Relaxed structures: P4/nmm BaHBr(001) on I4/mmm Ca4As2O(001)

1 cell of BaHBr(001) on 1 of Ca4As2O(001), with [010] along [010]; the film is strained by +0.3% and +0.3% in the plane and −0.1% along its normal. The learned potential PET-MAD placed the film on the substrate, for up to three pairs of terminations. DFT then relaxed up to 6 Å on each side of the interface, with the rest of the substrate held and the rest of the film rigid, and the same atoms of each slab alone.

The interface (6 As, 6 Ba, 6 Br, 12 Ca, 6 H and 3 O atoms), relaxed in r2SCAN+rVV10:
39
Lattice="4.5304 0 0 0 4.5304 0 0 0 56" pbc="T T F"
Ca 0.002 0.004 6.714
As 2.263 2.263 7.12
Ca 2.263 0 9.232
Ca 4.527 2.265 9.235
O 4.53 4.529 9.185
As 2.265 2.265 11.333
Ca 0 0 11.862
Ca 2.265 2.265 14.277
As 0 0 14.807
Ca 2.265 0 16.909
Ca 0 2.265 16.909
O 2.265 2.265 16.909
As 0 0 19.012
Ca 2.265 2.265 19.541
Ca 0 0 21.956
As 2.265 2.265 22.486
O 0 0.001 24.581
Ca 2.265 0.001 24.581
Ca 0 2.266 24.581
As 2.264 2.267 26.728
Ca 0.001 0 27.068
Br 4.523 0.011 29.867
Ba 2.257 2.276 30.693
H 2.257 0.011 32.122
H 4.521 2.277 32.122
Ba 4.521 0.012 33.558
Br 2.256 2.277 34.636
Br 4.521 0.012 36.923
Ba 2.256 2.277 38.018
H 2.256 0.012 39.444
H 4.521 2.277 39.444
Ba 4.521 0.012 40.869
Br 2.256 2.277 41.964
Br 4.521 0.012 44.251
Ba 2.251 2.28 45.334
H 2.252 0.013 46.745
H 4.518 2.275 46.747
Ba 4.519 0.015 48.154
Br 2.253 2.28 49.32

The strained slab of P4/nmm BaHBr(001) alone (6 Ba, 6 Br and 6 H atoms), relaxed in r2SCAN+rVV10:
18
Lattice="4.5304 0 0 0 4.5304 0 0 0 33.6" pbc="T T F"
Br 4.523 0.017 6.926
Ba 2.258 2.282 8.088
H 2.258 0.015 9.498
H 4.522 2.281 9.495
Ba 4.522 0.015 10.905
Br 2.255 2.278 11.989
Br 4.52 0.013 14.277
Ba 2.255 2.278 15.371
H 2.255 0.013 16.797
H 4.52 2.278 16.797
Ba 4.52 0.013 18.223
Br 2.255 2.278 19.317
Br 4.52 0.013 21.605
Ba 2.249 2.28 22.687
H 2.251 0.013 24.099
H 4.516 2.276 24.1
Ba 4.518 0.015 25.507
Br 2.252 2.281 26.674
